Relaxed structures from a DFT study of these cases:
- Co on Rh's site in RhAl (Pm-3m)
- Co on Al's site in RhAl (Pm-3m)

They can include metastable forms and reference structures, such as a clean host or a free molecule. Learned potentials proposed many of the starting structures, and made any amorphous part.

A periodic cell (Al108CoRh107, net moment 1.1 μB), relaxed in r2SCAN:
216
Lattice="8.9369 8.9369 8.9369 -8.9369 8.9369 -8.9369 -8.9369 8.9369 8.9369" pbc="T T T"
Al -7.473 7.473 -7.473
Rh -5.962 5.962 -5.962
Rh -8.937 8.937 -5.953
Rh -5.96 8.937 -5.96
Al -4.468 4.468 -4.468
Al -7.449 7.449 -4.471
Al -4.471 7.448 -4.471
Al -10.425 10.425 -4.471
Al -7.449 10.425 -4.471
Al -4.471 10.426 -4.471
Rh -2.975 2.975 -2.975
Rh -5.958 5.958 -2.98
Rh -2.979 5.957 -2.979
Rh -8.937 8.937 -2.972
Rh -5.958 8.937 -2.979
Rh -2.98 8.937 -2.98
Rh -11.916 11.916 -2.98
Rh -8.937 11.916 -2.979
Rh -5.958 11.916 -2.98
Rh -2.979 11.917 -2.979
Al -1.463 1.463 -1.463
Al -4.466 4.466 -1.489
Al -1.488 4.466 -1.488
Al -7.447 7.447 -1.489
Al -4.468 7.447 -1.49
Al -1.49 7.448 -1.49
Al -10.426 10.426 -1.489
Al -7.447 10.426 -1.489
Al -4.468 10.427 -1.49
Al -1.49 10.426 -1.49
Al -13.408 13.408 -1.489
Al -10.427 13.405 -1.49
Al -7.447 13.405 -1.49
Al -4.466 13.408 -1.489
Al -1.488 13.408 -1.488
Co 0 0 0
Rh -2.977 2.977 0
Rh 0 2.983 0
Rh -5.957 5.957 0
Rh -2.979 5.958 0
Rh 0 5.964 0
Rh -8.937 8.937 0
Rh -5.957 8.937 0
Rh -2.98 8.937 0
Rh 0 8.937 0
Rh -11.917 11.917 0
Rh -8.937 11.916 0
Rh -5.957 11.917 0
Rh -2.979 11.916 0
Rh 0 11.909 0
Rh -14.897 14.897 0
Rh -11.916 14.895 0
Rh -8.937 14.894 0
Rh -5.958 14.895 0
Rh -2.977 14.897 0
Rh 0 14.89 0
Al -1.463 1.463 1.463
Al 1.463 1.463 1.463
Al -4.466 4.466 1.489
Al -1.488 4.466 1.488
Al 1.488 4.466 1.488
Al -7.447 7.447 1.489
Al -4.468 7.447 1.49
Al -1.49 7.448 1.49
Al 1.49 7.448 1.49
Al -10.426 10.426 1.489
Al -7.447 10.426 1.489
Al -4.468 10.427 1.49
Al -1.49 10.426 1.49
Al 1.49 10.426 1.49
Al -13.408 13.408 1.489
Al -10.427 13.405 1.49
Al -7.447 13.405 1.49
Al -4.466 13.408 1.489
Al -1.488 13.408 1.488
Al 1.488 13.408 1.488
Al -13.408 16.386 1.488
Al -10.426 16.384 1.49
Al -7.448 16.384 1.49
Al -4.466 16.386 1.488
Al -1.463 16.41 1.463
Rh -2.975 2.975 2.975
Rh 0 2.977 2.977
Rh 2.975 2.975 2.975
Rh -5.958 5.958 2.98
Rh -2.979 5.957 2.979
Rh 0 5.958 2.979
Rh 2.979 5.957 2.979
Rh -8.937 8.937 2.972
Rh -5.958 8.937 2.979
Rh -2.98 8.937 2.98
Rh 0 8.937 2.98
Rh 2.98 8.937 2.98
Rh -11.916 11.916 2.98
Rh -8.937 11.916 2.979
Rh -5.958 11.916 2.98
Rh -2.979 11.917 2.979
Rh 0 11.916 2.979
Rh 2.979 11.917 2.979
Rh -11.917 14.895 2.979
Rh -8.937 14.894 2.98
Rh -5.957 14.895 2.979
Rh -2.975 14.899 2.975
Rh 0 14.897 2.977
Rh -11.916 17.874 2.979
Rh -8.937 17.874 2.98
Rh -5.958 17.874 2.979
Rh -2.977 17.874 2.977
Al -4.468 4.468 4.468
Al -1.489 4.466 4.466
Al 1.489 4.466 4.466
Al 4.468 4.468 4.468
Al -7.449 7.449 4.471
Al -4.471 7.448 4.471
Al -1.49 7.447 4.468
Al 1.49 7.447 4.468
Al 4.471 7.448 4.471
Al -10.425 10.425 4.471
Al -7.449 10.425 4.471
Al -4.471 10.426 4.471
Al -1.49 10.427 4.468
Al 1.49 10.427 4.468
Al 4.471 10.426 4.471
Al -10.426 13.402 4.471
Al -7.448 13.402 4.471
Al -4.468 13.405 4.468
Al -1.489 13.408 4.466
Al 1.489 13.408 4.466
Al -10.427 16.384 4.468
Al -7.447 16.384 4.468
Al -4.466 16.385 4.466
Al -1.488 16.386 4.466
Al -10.427 19.364 4.468
Al -7.447 19.364 4.468
Al -4.466 19.363 4.466
Rh -5.962 5.962 5.962
Rh -2.98 5.958 5.958
Rh 0 5.957 5.957
Rh 2.98 5.958 5.958
Rh 5.962 5.962 5.962
Rh -8.937 8.937 5.953
Rh -5.96 8.937 5.96
Rh -2.979 8.937 5.958
Rh 0 8.937 5.957
Rh 2.979 8.937 5.958
Rh 5.96 8.937 5.96
Rh -8.937 11.914 5.96
Rh -5.962 11.912 5.962
Rh -2.98 11.916 5.958
Rh 0 11.917 5.957
Rh 2.98 11.916 5.958
Rh -8.937 14.895 5.958
Rh -5.958 14.894 5.958
Rh -2.979 14.895 5.957
Rh 0 14.895 5.958
Rh -8.937 17.874 5.957
Rh -5.957 17.874 5.957
Rh -2.979 17.874 5.958
Rh -8.937 20.853 5.958
Rh -5.958 20.853 5.958
Al -4.471 7.449 7.449
Al -1.489 7.447 7.447
Al 1.489 7.447 7.447
Al 4.471 7.449 7.449
Al -4.471 10.425 7.449
Al -1.489 10.426 7.447
Al 1.489 10.426 7.447
Al 4.471 10.425 7.449
Al -7.449 13.403 7.449
Al -4.471 13.402 7.448
Al -1.49 13.405 7.447
Al 1.49 13.405 7.447
Al -7.447 16.384 7.447
Al -4.468 16.384 7.447
Al -1.49 16.384 7.448
Al -7.447 19.363 7.447
Al -4.468 19.364 7.447
Al -7.449 22.345 7.449
Al -7.473 7.473 7.473
Al 7.473 7.473 7.473
Al -7.473 10.4 7.473
Rh -5.953 8.937 8.937
Rh -2.972 8.937 8.937
Rh 0 8.937 8.937
Rh 2.972 8.937 8.937
Rh 5.953 8.937 8.937
Rh -5.96 11.914 8.937
Rh -2.979 11.916 8.937
Rh 0 11.916 8.937
Rh 2.979 11.916 8.937
Rh -5.958 14.895 8.937
Rh -2.98 14.894 8.937
Rh 0 14.894 8.937
Rh -5.957 17.874 8.937
Rh -2.98 17.874 8.937
Rh -5.958 20.853 8.937
Al -4.471 10.425 10.425
Al -1.489 10.426 10.426
Al 1.489 10.426 10.426
Al 4.471 10.425 10.425
Al -4.471 13.402 10.426
Al -1.49 13.405 10.427
Al 1.49 13.405 10.427
Al -4.468 16.384 10.427
Al -1.49 16.384 10.426
Al -4.468 19.364 10.427
Rh -2.98 11.916 11.916
Rh 0 11.917 11.917
Rh 2.98 11.916 11.916
Rh -2.979 14.895 11.917
Rh 0 14.895 11.916
Rh -2.979 17.874 11.916
Al -1.489 13.408 13.408
Al 1.489 13.408 13.408
Al -1.488 16.386 13.408
Rh 0 14.897 14.897

A periodic cell (Al107CoRh108, net moment 2.4 μB), relaxed in r2SCAN:
216
Lattice="8.9369 8.9369 8.9369 -8.9369 8.9369 -8.9369 -8.9369 8.9369 8.9369" pbc="T T T"
Al -7.447 7.47 -7.447
Rh -5.944 8.923 -5.944
Al -4.469 4.469 -4.469
Al -7.447 7.449 -4.47
Al -4.472 7.451 -4.472
Al -10.425 10.426 -4.47
Al -7.447 10.426 -4.491
Al -4.47 10.426 -4.47
Rh -2.98 2.979 -2.98
Rh -5.958 5.957 -2.978
Rh -2.979 5.958 -2.979
Rh -8.936 8.938 -2.972
Rh -5.959 8.938 -2.972
Rh -2.978 8.937 -2.978
Rh -11.917 11.916 -2.978
Rh -8.936 11.915 -2.972
Rh -5.959 11.915 -2.972
Rh -2.978 11.916 -2.978
Al -1.488 1.489 -1.488
Al -4.467 4.468 -1.489
Al -1.486 4.465 -1.486
Al -7.447 7.448 -1.489
Al -4.469 7.448 -1.49
Al -1.489 7.446 -1.489
Al -10.426 10.426 -1.489
Al -7.447 10.426 -1.49
Al -4.469 10.426 -1.489
Al -1.49 10.426 -1.49
Al -13.406 13.406 -1.489
Al -10.426 13.405 -1.49
Al -7.447 13.405 -1.489
Al -4.469 13.405 -1.49
Al -1.489 13.406 -1.489
Rh -0.014 2.993 -0.014
Rh -5.958 5.958 0
Rh -2.98 5.959 0
Rh 0.001 5.965 0.001
Rh -8.937 8.937 0.002
Rh -5.958 8.937 0.002
Rh -2.979 8.937 0
Rh 0 8.939 0
Rh -11.916 11.916 0
Rh -8.937 11.916 0.002
Rh -5.958 11.916 0.002
Rh -2.979 11.916 0
Rh 0 11.914 0
Rh -11.915 14.894 0
Rh -8.937 14.895 0
Rh -5.958 14.895 0
Rh -2.98 14.894 0
Rh 0.001 14.888 0.001
Al -1.467 1.489 1.489
Co 1.489 1.489 1.489
Al 1.489 4.446 1.489
Al -4.468 4.468 1.489
Al -1.488 4.467 1.489
Al -7.447 7.447 1.489
Al -4.468 7.447 1.489
Al -1.489 7.447 1.489
Al 1.489 7.447 1.489
Al -10.427 10.426 1.489
Al -7.447 10.426 1.489
Al -4.468 10.426 1.489
Al -1.49 10.426 1.489
Al 1.489 10.426 1.489
Al -13.406 13.405 1.489
Al -10.427 13.405 1.489
Al -7.447 13.406 1.489
Al -4.468 13.405 1.489
Al -1.489 13.405 1.489
Al 1.489 13.406 1.489
Al -13.406 16.385 1.489
Al -10.426 16.385 1.489
Al -7.447 16.384 1.489
Al -4.468 16.385 1.489
Al -1.488 16.385 1.489
Rh -0.014 2.993 2.993
Rh 2.993 2.993 2.993
Rh -5.958 5.958 2.979
Rh -2.98 5.959 2.979
Rh 0.001 5.965 2.978
Rh 2.978 5.965 2.978
Rh -8.937 8.937 2.977
Rh -5.958 8.937 2.977
Rh -2.979 8.937 2.979
Rh 0 8.939 2.979
Rh 2.979 8.939 2.979
Rh -11.916 11.916 2.979
Rh -8.937 11.916 2.977
Rh -5.958 11.916 2.977
Rh -2.979 11.916 2.979
Rh 0 11.914 2.979
Rh 2.979 11.914 2.979
Rh -11.915 14.894 2.979
Rh -8.937 14.895 2.979
Rh -5.958 14.895 2.979
Rh -2.98 14.894 2.979
Rh 0.001 14.888 2.978
Rh 2.978 14.888 2.978
Rh -11.909 17.875 2.978
Rh -8.935 17.873 2.979
Rh -5.96 17.873 2.979
Rh -2.986 17.875 2.978
Rh -0.014 17.859 2.993
Al -4.467 4.468 4.468
Al -1.486 4.465 4.465
Al 1.489 4.467 4.467
Al 4.465 4.465 4.465
Al -7.447 7.448 4.468
Al -4.469 7.448 4.469
Al -1.489 7.446 4.468
Al 1.489 7.447 4.468
Al 4.468 7.446 4.468
Al -10.426 10.426 4.468
Al -7.447 10.426 4.469
Al -4.469 10.426 4.468
Al -1.49 10.426 4.469
Al 1.489 10.426 4.469
Al 4.469 10.426 4.469
Al -10.426 13.405 4.469
Al -7.447 13.405 4.468
Al -4.469 13.405 4.469
Al -1.489 13.406 4.468
Al 1.489 13.405 4.468
Al -10.427 16.385 4.468
Al -7.447 16.384 4.469
Al -4.467 16.385 4.468
Al -1.486 16.388 4.465
Al -10.426 19.363 4.468
Al -7.447 19.363 4.469
Al -4.468 19.363 4.468
Rh -5.958 5.957 5.957
Rh -2.979 5.958 5.958
Rh 0 5.959 5.959
Rh 2.979 5.959 5.959
Rh 5.958 5.958 5.958
Rh -8.936 8.938 5.951
Rh -5.959 8.938 5.951
Rh -2.978 8.937 5.957
Rh 0 8.937 5.958
Rh 2.979 8.937 5.958
Rh 5.957 8.937 5.957
Rh -8.936 11.915 5.951
Rh -5.959 11.915 5.951
Rh -2.978 11.916 5.957
Rh 0 11.916 5.958
Rh 2.979 11.916 5.958
Rh -8.937 14.896 5.957
Rh -5.958 14.896 5.957
Rh -2.979 14.895 5.958
Rh 0 14.894 5.959
Rh -8.937 17.874 5.958
Rh -5.958 17.874 5.958
Rh -2.98 17.874 5.959
Rh -8.937 20.853 5.958
Rh -5.958 20.853 5.958
Al -7.447 7.449 7.449
Al -1.49 7.448 7.448
Al 1.489 7.447 7.447
Al 4.469 7.448 7.448
Al -4.47 10.426 7.449
Al -1.489 10.426 7.448
Al 1.489 10.426 7.447
Al 4.468 10.426 7.448
Al -7.447 13.404 7.449
Al -1.49 13.405 7.448
Al 1.489 13.405 7.447
Al -7.447 16.384 7.448
Al -4.469 16.383 7.448
Al -1.489 16.385 7.446
Al -7.447 19.363 7.447
Al -4.468 19.363 7.447
Al -7.447 22.342 7.448
Al -4.472 7.451 7.451
Al 7.451 7.451 7.451
Al -7.447 10.426 7.47
Al -4.472 13.402 7.451
Rh -5.944 8.923 8.923
Rh -2.972 8.938 8.938
Rh 0.002 8.937 8.937
Rh 2.977 8.937 8.937
Rh 5.951 8.938 8.938
Rh 8.923 8.923 8.923
Rh -5.944 11.93 8.923
Rh -2.972 11.915 8.938
Rh 0.002 11.916 8.937
Rh 2.977 11.916 8.937
Rh 5.951 11.915 8.938
Rh -5.959 14.902 8.938
Rh -2.978 14.896 8.937
Rh 0 14.895 8.937
Rh -5.958 17.876 8.937
Rh -2.979 17.874 8.937
Rh -5.958 20.851 8.937
Rh -5.959 23.825 8.938
Al -4.491 10.426 10.426
Al -1.49 10.426 10.426
Al 1.489 10.426 10.426
Al 4.469 10.426 10.426
Al -4.47 13.404 10.426
Al -1.489 13.405 10.426
Al 1.489 13.406 10.426
Al -4.469 16.384 10.426
Al -1.49 16.384 10.426
Al -4.468 19.363 10.426
Rh -2.972 11.915 11.915
Rh 0.002 11.916 11.916
Rh 2.977 11.916 11.916
Rh 5.951 11.915 11.915
Rh -2.978 14.896 11.916
Rh 0 14.895 11.916
Rh -2.979 17.874 11.916
Al -1.49 13.405 13.405
Al 1.489 13.405 13.405
Al -1.489 16.385 13.406
Rh 0 14.894 14.894
